Relaxed structures from a DFT study of Cl substituting for Ni at the Σ5 (310)[001] symmetric tilt grain boundary in CsCl-type NiAl

They can include metastable forms and reference structures, such as a clean host or a free molecule. Learned potentials proposed many of the starting structures, and made any amorphous part.

A periodic cell (Al84ClNi83), relaxed in r2SCAN with the first 24 atoms held:
168
Lattice="8.5913 0 0 0 9.056 0 0 0 26.1439" pbc="T T T"
Ni 0 1.01 0
Ni 2.864 1.01 0
Ni 5.728 1.01 0
Al 1.432 5.395 0
Al 4.296 5.395 0
Al 7.159 5.395 0
Ni 0 7.196 1.179
Ni 2.864 7.196 1.179
Ni 5.728 7.196 1.179
Al 1.432 2.71 1.275
Al 4.296 2.71 1.275
Al 7.159 2.71 1.275
Al 1.432 0.002 1.853
Al 4.296 0.002 1.853
Al 7.159 0.002 1.853
Al 1.432 0.002 24.291
Al 4.296 0.002 24.291
Al 7.159 0.002 24.291
Al 1.432 2.71 24.869
Al 4.296 2.71 24.869
Al 7.159 2.71 24.869
Ni 0 7.196 24.965
Ni 2.864 7.196 24.965
Ni 5.728 7.196 24.965
Ni 0 4.568 2
Ni 2.863 4.567 2.002
Ni 5.729 4.567 2.003
Al 1.432 6.33 2.908
Al 4.296 6.328 2.908
Al 7.16 6.33 2.909
Ni 0 1.757 2.957
Ni 2.864 1.76 2.956
Ni 5.727 1.761 2.957
Ni 0.001 8.16 3.749
Ni 2.868 8.157 3.728
Ni 5.726 8.157 3.729
Al 1.431 3.608 3.839
Al 4.297 3.608 3.837
Al 7.163 3.609 3.839
Al 1.437 0.873 4.716
Al 4.296 0.872 4.716
Al 7.157 0.873 4.715
Ni 0.002 5.418 4.722
Ni 2.865 5.414 4.721
Ni 5.729 5.414 4.721
Ni 2.863 2.675 5.648
Ni 5.731 2.674 5.648
Al 1.44 7.233 5.574
Al 4.297 7.235 5.574
Al 7.155 7.233 5.574
Ni 0.002 2.67 5.655
Al 1.425 4.488 6.527
Al 4.297 4.484 6.518
Al 7.17 4.487 6.527
Ni 0.002 9.019 6.499
Ni 2.869 9.023 6.499
Ni 5.726 9.023 6.499
Al 1.441 1.751 7.441
Al 4.298 1.759 7.441
Al 7.154 1.751 7.441
Ni 0.002 6.322 7.372
Ni 2.87 6.305 7.375
Ni 5.725 6.305 7.374
Ni 2.852 3.569 8.323
Ni 5.744 3.568 8.323
Al 1.448 8.108 8.292
Al 4.299 8.135 8.292
Al 7.149 8.109 8.292
Ni 0.002 3.534 8.36
Ni 0.003 0.803 9.207
Al 4.299 5.347 9.201
Al 1.429 5.378 9.198
Al 7.168 5.378 9.198
Ni 2.87 0.871 9.295
Ni 5.725 0.871 9.296
Ni 2.909 7.179 10.032
Ni 5.691 7.18 10.033
Al 4.298 2.692 10.107
Ni 0.003 7.254 10.087
Al 1.422 2.653 10.166
Al 7.176 2.652 10.166
Ni 0.003 4.467 11.028
Ni 2.845 4.407 11.079
Ni 5.753 4.406 11.079
Al 1.561 8.944 11.064
Al 7.037 8.944 11.065
Al 4.298 8.983 11.165
Al 1.462 6.303 11.779
Al 4.3 6.291 11.793
Al 7.137 6.303 11.78
Ni 2.961 1.827 11.875
Ni 5.636 1.827 11.874
Cl 0.004 0.964 12.452
Al 1.466 3.72 13.107
Al 4.3 3.662 13.104
Al 7.134 3.718 13.106
Ni 0.005 7.816 13.094
Ni 2.896 8.06 13.057
Ni 5.703 8.06 13.057
Ni 2.873 1.904 14.264
Ni 5.727 1.904 14.264
Ni 0.004 2.041 14.329
Al 4.3 6.378 14.348
Al 1.476 6.356 14.355
Al 7.125 6.356 14.355
Al 4.3 0.03 14.913
Al 1.477 0.018 14.973
Al 7.122 0.018 14.974
Ni 0.005 4.516 15.11
Ni 2.893 4.528 15.122
Ni 5.707 4.529 15.123
Al 4.3 2.737 16.013
Al 1.462 2.753 16.031
Al 7.137 2.753 16.031
Ni 0.005 7.318 15.994
Ni 2.891 7.302 16.07
Ni 5.709 7.301 16.071
Ni 0.004 0.908 16.803
Ni 2.888 0.899 16.843
Ni 5.71 0.898 16.843
Al 1.43 5.465 16.941
Al 7.168 5.464 16.941
Al 4.299 5.461 16.956
Ni 0.003 3.639 17.825
Ni 2.873 3.641 17.825
Ni 5.725 3.641 17.825
Al 1.427 8.181 17.811
Al 4.299 8.178 17.842
Al 7.171 8.181 17.811
Al 1.431 1.802 18.674
Al 4.298 1.807 18.689
Al 7.166 1.802 18.674
Ni 0.002 6.375 18.766
Ni 2.858 6.374 18.769
Ni 5.739 6.375 18.769
Ni 0.002 0.008 19.62
Ni 2.858 0.013 19.621
Ni 5.738 0.013 19.62
Al 1.431 4.545 19.626
Al 4.298 4.548 19.63
Al 7.164 4.545 19.626
Ni 0.002 2.71 20.477
Ni 2.863 2.712 20.477
Ni 5.732 2.713 20.476
Al 1.432 7.279 20.566
Al 4.297 7.28 20.565
Al 7.162 7.279 20.566
Al 1.431 0.903 21.414
Al 4.297 0.902 21.411
Al 7.162 0.903 21.414
Ni 0.001 5.453 21.435
Ni 2.862 5.453 21.429
Ni 5.731 5.453 21.429
Al 1.433 3.63 22.301
Al 4.296 3.631 22.3
Al 7.16 3.63 22.301
Ni 0.001 8.181 22.412
Ni 2.864 8.182 22.411
Ni 5.729 8.182 22.411
Ni 0 1.775 23.18
Ni 2.865 1.774 23.178
Ni 5.727 1.774 23.178
Al 1.433 6.346 23.237
Al 4.296 6.346 23.234
Al 7.159 6.346 23.237
Ni 0 4.575 24.142
Ni 2.863 4.575 24.141
Ni 5.728 4.574 24.141

A periodic cell (Al84ClNi83), relaxed in r2SCAN with the first 24 atoms held:
168
Lattice="8.5913 0 0 0 9.056 0 0 0 26.1439" pbc="T T T"
Ni 0 1.01 0
Ni 2.864 1.01 0
Ni 5.728 1.01 0
Al 1.432 5.395 0
Al 4.296 5.395 0
Al 7.159 5.395 0
Ni 0 7.196 1.179
Ni 2.864 7.196 1.179
Ni 5.728 7.196 1.179
Al 1.432 2.71 1.275
Al 4.296 2.71 1.275
Al 7.159 2.71 1.275
Al 1.432 0.002 1.853
Al 4.296 0.002 1.853
Al 7.159 0.002 1.853
Al 1.432 0.002 24.291
Al 4.296 0.002 24.291
Al 7.159 0.002 24.291
Al 1.432 2.71 24.869
Al 4.296 2.71 24.869
Al 7.159 2.71 24.869
Ni 0 7.196 24.965
Ni 2.864 7.196 24.965
Ni 5.728 7.196 24.965
Ni 0 4.571 1.994
Ni 2.864 4.57 2.001
Ni 5.728 4.571 2
Al 1.431 6.337 2.906
Al 4.296 6.338 2.905
Al 7.161 6.337 2.906
Ni 0 1.766 2.959
Ni 2.862 1.766 2.959
Ni 5.729 1.766 2.959
Ni 0.001 8.168 3.732
Ni 2.864 8.168 3.731
Ni 5.73 8.168 3.731
Al 1.43 3.621 3.836
Al 4.297 3.618 3.837
Al 7.162 3.622 3.836
Al 1.431 0.884 4.72
Al 4.296 0.887 4.718
Al 7.161 0.884 4.72
Ni 0.002 5.439 4.72
Ni 2.864 5.434 4.709
Ni 5.73 5.434 4.709
Al 1.433 7.255 5.576
Al 4.297 7.254 5.572
Al 7.161 7.255 5.577
Ni 0.001 2.691 5.65
Ni 2.859 2.693 5.65
Ni 5.736 2.693 5.651
Al 1.433 4.519 6.515
Al 4.298 4.517 6.507
Al 7.162 4.519 6.514
Ni 0.002 9.042 6.509
Ni 2.865 9.041 6.502
Ni 5.729 9.041 6.503
Al 4.298 1.785 7.426
Ni 0.002 6.348 7.396
Ni 2.868 6.337 7.373
Ni 5.727 6.338 7.373
Al 1.431 1.774 7.451
Al 7.165 1.774 7.451
Ni 0.002 3.601 8.307
Ni 2.868 3.602 8.312
Ni 5.728 3.602 8.312
Al 4.298 8.14 8.296
Al 1.441 8.15 8.302
Al 7.155 8.15 8.303
Al 1.438 5.41 9.202
Al 4.298 5.406 9.193
Al 7.16 5.41 9.202
Ni 0.003 0.866 9.317
Ni 2.909 0.881 9.264
Ni 5.686 0.881 9.264
Al 1.452 2.709 10.107
Al 4.298 2.704 10.125
Al 7.145 2.71 10.107
Ni 0.004 7.246 10.063
Ni 2.888 7.244 10.069
Ni 5.711 7.244 10.071
Ni 2.872 4.462 11.037
Ni 5.724 4.462 11.037
Al 7.076 9.033 11.05
Ni 0.004 4.486 11.062
Al 1.521 9.032 11.051
Al 4.298 9.032 11.215
Ni 0.003 1.994 11.83
Al 1.459 6.337 11.797
Al 4.298 6.304 11.794
Al 7.14 6.337 11.798
Ni 2.877 1.851 11.87
Ni 5.718 1.851 11.869
Cl 8.59 0.14 13.063
Al 4.3 3.642 13.074
Al 1.472 3.668 13.074
Al 7.128 3.667 13.074
Ni 2.96 7.986 13.075
Ni 5.637 7.985 13.074
Ni 2.878 1.847 14.277
Ni 5.72 1.847 14.277
Ni 0.005 1.984 14.315
Al 1.459 6.337 14.349
Al 7.143 6.338 14.349
Al 4.3 6.303 14.353
Al 4.3 9.03 14.934
Ni 0.004 4.482 15.084
Ni 2.874 4.461 15.111
Ni 5.727 4.461 15.111
Al 1.522 9.029 15.095
Al 7.078 9.03 15.097
Al 1.453 2.707 16.038
Al 4.3 2.702 16.02
Al 7.146 2.707 16.038
Ni 0.005 7.247 16.083
Ni 2.889 7.241 16.078
Ni 5.71 7.241 16.078
Ni 0.004 0.864 16.83
Ni 2.91 0.879 16.883
Ni 5.688 0.879 16.884
Al 1.438 5.409 16.944
Al 7.16 5.409 16.944
Al 4.299 5.405 16.954
Ni 0.003 3.6 17.836
Ni 2.869 3.601 17.833
Ni 5.729 3.601 17.833
Al 1.441 8.149 17.844
Al 7.157 8.149 17.844
Al 4.299 8.138 17.85
Al 1.432 1.774 18.694
Al 4.298 1.785 18.719
Al 7.165 1.774 18.694
Ni 0.003 6.346 18.75
Ni 2.868 6.336 18.774
Ni 5.729 6.335 18.774
Al 1.433 4.518 19.63
Al 4.298 4.516 19.638
Al 7.163 4.518 19.63
Ni 0.002 9.041 19.637
Ni 2.866 9.041 19.643
Ni 5.73 9.041 19.643
Ni 0.002 2.691 20.493
Ni 2.858 2.693 20.493
Ni 5.737 2.694 20.493
Al 1.433 7.254 20.569
Al 4.298 7.253 20.573
Al 7.161 7.254 20.568
Al 1.432 0.885 21.425
Al 4.297 0.887 21.427
Al 7.162 0.885 21.425
Ni 0.002 5.438 21.424
Ni 2.863 5.433 21.435
Ni 5.73 5.434 21.435
Al 1.431 3.621 22.308
Al 4.297 3.618 22.307
Al 7.162 3.621 22.308
Ni 0.001 8.168 22.412
Ni 2.864 8.168 22.413
Ni 5.729 8.168 22.413
Ni 0 1.768 23.184
Ni 2.863 1.767 23.184
Ni 5.729 1.768 23.184
Al 1.431 6.337 23.238
Al 4.296 6.338 23.239
Al 7.161 6.337 23.238
Ni 2.864 4.571 24.143
Ni 5.728 4.571 24.143
Ni 0.001 4.571 24.15

A periodic cell (Al84ClNi83), relaxed in r2SCAN with the first 24 atoms held:
168
Lattice="8.5913 0 0 0 9.056 0 0 0 26.1439" pbc="T T T"
Ni 0 1.01 0
Ni 2.864 1.01 0
Ni 5.728 1.01 0
Al 1.432 5.395 0
Al 4.296 5.395 0
Al 7.159 5.395 0
Ni 0 7.196 1.179
Ni 2.864 7.196 1.179
Ni 5.728 7.196 1.179
Al 1.432 2.71 1.275
Al 4.296 2.71 1.275
Al 7.159 2.71 1.275
Al 1.432 0.002 1.853
Al 4.296 0.002 1.853
Al 7.159 0.002 1.853
Al 1.432 0.002 24.291
Al 4.296 0.002 24.291
Al 7.159 0.002 24.291
Al 1.432 2.71 24.869
Al 4.296 2.71 24.869
Al 7.159 2.71 24.869
Ni 0 7.196 24.965
Ni 2.864 7.196 24.965
Ni 5.728 7.196 24.965
Ni 0.004 4.575 2.001
Ni 2.868 4.576 2.003
Ni 5.73 4.574 2.004
Al 1.438 6.348 2.907
Al 4.301 6.347 2.908
Al 7.162 6.347 2.906
Ni 0.007 1.782 2.966
Ni 2.867 1.777 2.956
Ni 5.729 1.781 2.958
Ni 0.007 8.187 3.726
Ni 2.872 8.189 3.727
Ni 5.733 8.19 3.722
Al 1.442 3.638 3.843
Al 4.301 3.636 3.845
Al 7.169 3.636 3.842
Al 1.443 0.914 4.723
Al 4.303 0.918 4.721
Al 7.168 0.915 4.717
Ni 0.008 5.461 4.71
Ni 2.877 5.463 4.719
Ni 5.738 5.452 4.718
Al 1.44 7.293 5.57
Al 4.319 7.292 5.565
Al 7.167 7.291 5.563
Ni 0.014 2.721 5.67
Ni 2.876 2.723 5.677
Ni 5.74 2.721 5.664
Ni 0.004 0.028 6.498
Ni 2.884 0.031 6.503
Ni 5.745 0.036 6.495
Al 4.31 4.548 6.531
Al 1.444 4.559 6.512
Al 7.178 4.551 6.521
Ni 2.891 6.414 7.343
Ni 5.763 6.383 7.372
Ni 8.586 6.404 7.364
Al 1.449 1.806 7.463
Al 4.314 1.829 7.472
Al 7.171 1.818 7.467
Ni 0.027 3.63 8.323
Ni 5.775 3.65 8.339
Al 1.439 8.226 8.298
Al 4.337 8.205 8.286
Al 7.165 8.21 8.298
Ni 2.841 3.657 8.354
Al 1.448 5.533 9.121
Al 4.345 5.477 9.166
Al 7.204 5.47 9.23
Ni 2.927 0.88 9.319
Ni 5.755 0.926 9.336
Ni 8.556 0.933 9.345
Ni 2.905 7.311 10.01
Al 1.46 2.679 10.113
Al 4.33 2.736 10.129
Ni 5.741 7.318 10.069
Ni 8.586 7.41 10.09
Al 7.196 2.806 10.189
Ni 3.011 4.558 10.923
Ni 5.715 4.527 11.097
Al 4.314 0.02 11.236
Al 7.119 0.008 11.228
Al 1.464 0.132 11.184
Cl 0.883 4.593 11.789
Al 4.307 6.414 11.797
Al 7.134 6.387 11.782
Al 1.532 6.723 11.777
Ni 8.525 1.777 11.942
Ni 2.922 1.904 11.898
Ni 5.748 1.914 11.897
Al 4.272 3.636 13.122
Ni 5.697 8.043 13.125
Ni 8.555 8.021 13.075
Al 7.042 3.58 13.203
Ni 2.896 8.072 13.195
Al 1.475 3.237 13.472
Ni 2.976 1.647 14.296
Ni 5.68 1.729 14.293
Ni 8.458 1.72 14.301
Al 7.163 6.233 14.332
Al 1.416 6.29 14.388
Al 4.263 6.256 14.362
Al 7.126 8.92 15.009
Al 1.394 8.975 15.01
Ni 2.829 4.407 15.142
Ni 8.579 4.386 15.149
Al 4.321 8.907 15.068
Ni 5.683 4.416 15.166
Al 4.285 2.632 16.045
Al 7.113 2.634 16.045
Al 1.418 2.581 16.055
Ni 5.737 7.147 16.081
Ni 2.842 7.199 16.102
Ni 8.567 7.184 16.101
Ni 2.868 0.796 16.87
Ni 5.719 0.795 16.876
Ni 8.545 0.802 16.86
Al 7.15 5.347 16.971
Al 1.413 5.354 16.971
Al 4.27 5.362 16.978
Ni 2.847 3.542 17.828
Ni 8.579 3.538 17.833
Al 1.412 8.099 17.849
Ni 5.707 3.553 17.853
Al 4.292 8.081 17.856
Al 7.142 8.085 17.859
Al 1.418 1.72 18.703
Al 4.284 1.725 18.707
Al 7.145 1.727 18.709
Ni 2.846 6.3 18.789
Ni 5.719 6.287 18.79
Ni 8.58 6.293 18.792
Al 1.422 4.471 19.638
Al 4.277 4.475 19.643
Al 7.153 4.471 19.642
Ni 2.854 8.998 19.644
Ni 5.716 8.998 19.647
Ni 8.579 9 19.645
Ni 2.852 2.652 20.494
Ni 5.715 2.658 20.494
Ni 8.586 2.652 20.494
Al 1.422 7.224 20.582
Al 4.287 7.221 20.581
Al 7.15 7.222 20.582
Al 1.425 0.856 21.429
Al 4.288 0.857 21.429
Al 7.152 0.858 21.429
Ni 2.854 5.409 21.44
Ni 5.72 5.406 21.438
Ni 8.585 5.407 21.438
Al 1.426 3.598 22.308
Al 4.288 3.598 22.308
Al 7.153 3.597 22.308
Ni 2.858 8.149 22.419
Ni 5.722 8.148 22.418
Ni 8.585 8.15 22.42
Ni 2.86 1.752 23.187
Ni 5.724 1.755 23.184
Ni 8.588 1.754 23.186
Al 1.427 6.324 23.245
Al 4.292 6.323 23.244
Al 7.156 6.323 23.244
Ni 2.861 4.563 24.144
Ni 5.724 4.564 24.146
Ni 8.588 4.562 24.142

A periodic cell (Al84ClNi83), relaxed in r2SCAN with the first 24 atoms held:
168
Lattice="8.5913 0 0 0 9.056 0 0 0 26.1439" pbc="T T T"
Ni 0 1.01 0
Ni 2.864 1.01 0
Ni 5.728 1.01 0
Al 1.432 5.395 0
Al 4.296 5.395 0
Al 7.159 5.395 0
Ni 0 7.196 1.179
Ni 2.864 7.196 1.179
Ni 5.728 7.196 1.179
Al 1.432 2.71 1.275
Al 4.296 2.71 1.275
Al 7.159 2.71 1.275
Al 1.432 0.002 1.853
Al 4.296 0.002 1.853
Al 7.159 0.002 1.853
Al 1.432 0.002 24.291
Al 4.296 0.002 24.291
Al 7.159 0.002 24.291
Al 1.432 2.71 24.869
Al 4.296 2.71 24.869
Al 7.159 2.71 24.869
Ni 0 7.196 24.965
Ni 2.864 7.196 24.965
Ni 5.728 7.196 24.965
Ni 2.863 4.578 2
Ni 5.728 4.576 2
Ni 8.586 4.577 2.009
Al 1.427 6.355 2.902
Al 4.297 6.355 2.905
Al 7.155 6.356 2.904
Ni 2.856 1.785 2.963
Ni 5.732 1.783 2.968
Ni 8.585 1.778 2.965
Ni 2.862 8.192 3.723
Ni 5.725 8.201 3.731
Ni 8.588 8.199 3.728
Al 1.423 3.642 3.841
Al 4.295 3.643 3.838
Al 7.157 3.64 3.849
Al 1.423 0.92 4.732
Al 4.283 0.928 4.717
Ni 2.859 5.47 4.69
Ni 5.727 5.473 4.716
Ni 8.582 5.484 4.717
Al 7.164 0.919 4.753
Al 1.433 7.307 5.566
Al 4.289 7.298 5.577
Al 7.149 7.312 5.557
Ni 2.856 2.738 5.658
Ni 5.72 2.728 5.675
Ni 8.589 2.722 5.681
Ni 2.863 0.027 6.498
Ni 5.666 0.073 6.515
Al 1.419 4.583 6.492
Al 4.291 4.584 6.495
Al 7.156 4.568 6.507
Ni 0.043 0.043 6.586
Ni -0.001 6.415 7.36
Ni 2.845 6.406 7.367
Ni 5.721 6.397 7.399
Al 1.466 1.841 7.481
Al 4.249 1.845 7.482
Al 7.149 1.835 7.504
Al 7.102 8.2 8.155
Ni 0.011 3.703 8.305
Ni 5.71 3.695 8.293
Ni 2.841 3.76 8.267
Al 4.25 8.226 8.329
Al 1.469 8.197 8.367
Al 4.253 5.524 9.212
Al 7.168 5.459 9.185
Al 1.401 5.577 9.237
Ni 0.127 1.036 9.306
Ni 5.583 0.984 9.316
Ni 2.828 0.877 9.48
Al 4.247 2.872 10.048
Al 7.154 2.779 10.128
Al 1.495 2.875 10.069
Ni 5.63 7.274 10.059
Ni 2.894 7.417 10.242
Cl 7.645 8.314 10.404
Ni 5.748 4.623 11.011
Ni 8.588 4.599 11.052
Ni 2.843 4.662 11.077
Al 4.365 0.112 11.47
Al 1.557 0.198 11.63
Ni 5.597 2.146 11.8
Ni 0.166 2.15 11.818
Al 1.354 6.475 11.804
Ni 2.921 2.135 11.861
Al 4.336 6.42 11.873
Al 7.174 6.377 11.877
Al 7.162 0.581 12.503
Al 7.178 3.599 13.089
Al 1.466 3.693 13.13
Al 4.313 3.711 13.129
Ni 2.897 7.957 13.236
Ni 0.072 7.906 13.386
Ni 5.717 7.906 13.356
Ni 0.058 1.663 14.211
Ni 2.885 1.698 14.214
Ni 5.713 1.688 14.219
Al 1.484 6.204 14.414
Al 4.304 6.208 14.436
Al 7.177 6.217 14.451
Ni 0.012 4.347 15.113
Ni 5.761 4.34 15.123
Ni 2.885 4.351 15.137
Al 1.49 8.936 15.082
Al 4.292 8.936 15.072
Al 7.175 8.928 15.135
Al 1.458 2.591 15.997
Al 4.305 2.591 16.004
Al 7.183 2.575 15.98
Ni 0.044 7.176 16.109
Ni 2.886 7.161 16.142
Ni 5.725 7.175 16.129
Ni 0.036 0.808 16.885
Ni 2.884 0.8 16.896
Ni 5.728 0.808 16.885
Al 1.447 5.318 16.977
Al 4.316 5.315 16.982
Al 7.177 5.323 16.978
Ni 0.012 3.501 17.809
Ni 2.877 3.506 17.821
Ni 5.75 3.498 17.812
Al 1.45 8.08 17.881
Al 4.309 8.081 17.885
Al 7.178 8.082 17.87
Al 1.446 1.714 18.719
Al 4.309 1.714 18.721
Al 7.174 1.71 18.71
Ni 0.014 6.279 18.779
Ni 2.877 6.27 18.8
Ni 5.742 6.279 18.784
Al 4.312 4.449 19.631
Al 1.438 4.45 19.63
Al 7.173 4.452 19.628
Ni 0.01 8.989 19.67
Ni 2.875 8.987 19.676
Ni 5.743 8.989 19.671
Ni 0.007 2.641 20.503
Ni 2.873 2.645 20.502
Ni 5.742 2.641 20.502
Al 1.439 7.204 20.584
Al 4.308 7.205 20.585
Al 7.17 7.204 20.581
Al 7.167 0.849 21.442
Al 1.438 0.851 21.442
Al 4.304 0.851 21.441
Ni 0.007 5.391 21.436
Ni 2.871 5.39 21.432
Ni 5.738 5.391 21.432
Al 1.437 3.592 22.31
Al 4.303 3.592 22.309
Al 7.166 3.592 22.31
Ni 0.005 8.14 22.419
Ni 2.87 8.141 22.42
Ni 5.734 8.141 22.42
Ni 0.003 1.75 23.192
Ni 2.867 1.754 23.189
Ni 5.731 1.751 23.191
Al 1.436 6.317 23.243
Al 4.3 6.316 23.243
Al 7.163 6.316 23.244
Ni 0.004 4.561 24.148
Ni 2.866 4.56 24.142
Ni 5.73 4.561 24.147

A slab (Al84ClNi83, net moment 0.2 μB), relaxed in r2SCAN with the first 24 atoms held:
168
Lattice="8.5913 0 0 0 9.056 0 0 0 38.56" pbc="T T F"
Al 1.433 8.987 15.665
Al 4.297 8.987 15.665
Al 7.16 8.987 15.665
Al 1.433 2.622 16.239
Al 4.297 2.622 16.239
Al 7.16 2.622 16.239
Ni 0.001 7.125 16.329
Ni 2.865 7.125 16.329
Ni 5.728 7.125 16.329
Ni 0.001 0.925 17.533
Ni 2.865 0.925 17.533
Ni 5.728 0.925 17.533
Al 1.433 5.325 17.505
Al 4.297 5.325 17.505
Al 7.16 5.325 17.505
Ni 0.001 7.131 18.692
Ni 2.865 7.131 18.692
Ni 5.728 7.131 18.692
Al 1.433 2.632 18.786
Al 4.297 2.632 18.786
Al 7.16 2.632 18.786
Al 1.433 8.985 19.389
Al 4.297 8.985 19.389
Al 7.16 8.985 19.389
Al 1.434 8.825 6.5
Al 4.298 8.825 6.5
Al 7.162 8.825 6.5
Ni 0.001 4.574 6.643
Ni 2.865 4.574 6.643
Ni 5.729 4.575 6.643
Al 1.434 2.725 7.248
Al 4.298 2.725 7.249
Al 7.161 2.725 7.249
Ni 0.002 7.136 7.399
Ni 2.866 7.136 7.399
Ni 5.73 7.136 7.399
Ni 0.002 0.877 8.125
Ni 2.866 0.877 8.125
Ni 5.73 0.877 8.125
Al 1.434 5.374 8.339
Al 4.298 5.374 8.339
Al 7.161 5.374 8.339
Ni 0.002 3.506 9.209
Ni 2.866 3.506 9.209
Ni 5.73 3.506 9.209
Al 1.434 8.079 9.167
Al 4.298 8.079 9.167
Al 7.162 8.079 9.167
Al 1.434 1.692 10.019
Al 4.298 1.692 10.019
Al 7.162 1.692 10.019
Ni 2.866 6.283 10.15
Ni 0.002 6.283 10.15
Ni 5.729 6.283 10.15
Al 1.434 4.436 10.986
Al 4.298 4.436 10.986
Al 7.161 4.436 10.986
Ni 0.002 8.957 10.995
Ni 2.866 8.957 10.995
Ni 5.729 8.957 10.995
Ni 0.002 2.598 11.845
Ni 2.866 2.599 11.845
Ni 5.73 2.598 11.845
Al 1.434 7.179 11.937
Al 4.297 7.179 11.937
Al 7.161 7.179 11.937
Al 1.433 0.805 12.777
Al 4.297 0.805 12.777
Al 7.161 0.804 12.777
Ni 0.002 5.354 12.795
Ni 2.865 5.354 12.795
Ni 5.729 5.354 12.795
Al 1.434 3.539 13.664
Al 4.297 3.539 13.663
Al 7.161 3.539 13.664
Ni 0.002 8.096 13.778
Ni 2.866 8.096 13.777
Ni 5.729 8.096 13.777
Ni 0.001 1.692 14.533
Ni 2.865 1.693 14.532
Ni 5.729 1.693 14.532
Al 1.433 6.258 14.605
Al 4.297 6.258 14.604
Al 7.161 6.258 14.605
Ni 0.001 4.486 15.505
Ni 2.865 4.486 15.505
Ni 5.729 4.486 15.504
Ni 0.002 4.507 19.498
Ni 2.866 4.507 19.498
Ni 5.729 4.507 19.497
Al 1.434 6.269 20.427
Al 4.297 6.269 20.427
Al 7.161 6.27 20.427
Ni 0 1.699 20.487
Ni 2.866 1.698 20.484
Ni 5.728 1.7 20.489
Al 1.435 3.562 21.343
Al 4.298 3.563 21.344
Al 7.16 3.563 21.343
Ni 0.002 8.09 21.279
Ni 2.866 8.088 21.275
Ni 5.728 8.088 21.277
Al 1.437 0.813 22.248
Ni 0.002 5.367 22.235
Ni 2.867 5.368 22.238
Ni 5.729 5.369 22.234
Al 4.298 0.813 22.252
Al 7.158 0.812 22.25
Ni 0.002 2.637 23.138
Ni 2.868 2.642 23.143
Ni 5.729 2.644 23.148
Al 1.435 7.175 23.129
Al 4.298 7.176 23.132
Al 7.161 7.176 23.13
Al 1.433 4.457 24.049
Al 7.164 4.458 24.046
Ni 0.005 8.97 24.041
Al 4.298 4.46 24.051
Ni 2.867 8.971 24.051
Ni 5.728 8.97 24.058
Al 1.436 1.74 24.936
Al 4.297 1.743 24.944
Al 7.163 1.738 24.94
Ni 0.002 6.256 24.958
Ni 2.863 6.26 24.962
Ni 5.736 6.261 24.963
Ni 0.001 3.545 25.849
Ni 5.74 3.555 25.844
Ni 2.858 3.559 25.859
Al 1.432 8.069 25.855
Al 4.298 8.068 25.861
Al 7.167 8.072 25.858
Ni 0.011 0.863 26.739
Ni 2.86 0.86 26.742
Ni 5.733 0.851 26.735
Al 1.417 5.344 26.806
Al 4.299 5.347 26.79
Al 7.18 5.341 26.804
Al 4.298 2.674 27.648
Ni 2.86 7.138 27.646
Al 1.427 2.674 27.663
Al 7.173 2.665 27.671
Ni 5.747 7.139 27.664
Ni 8.589 7.158 27.661
Al 1.434 8.984 28.513
Al 4.293 8.978 28.512
Al 7.178 8.997 28.52
Ni 5.748 4.471 28.634
Ni 2.843 4.468 28.677
Ni -0.001 4.44 28.778
Ni 2.854 1.748 29.412
Ni 5.714 1.708 29.372
Ni 0.044 1.757 29.486
Al 4.306 6.279 29.546
Al 1.418 6.302 29.556
Al 7.176 6.289 29.588
Ni 2.871 8.093 30.203
Ni 5.742 8.122 30.218
Ni 0 8.176 30.272
Al 7.111 3.444 30.438
Al 4.31 3.521 30.357
Al 1.446 3.511 30.469
Al 1.506 0.714 31.229
Al 4.282 0.63 31.294
Al 7.143 0.776 31.253
Ni 5.583 2.436 31.963
Ni 3.019 2.476 32.067
Cl 1.49 3.984 32.711
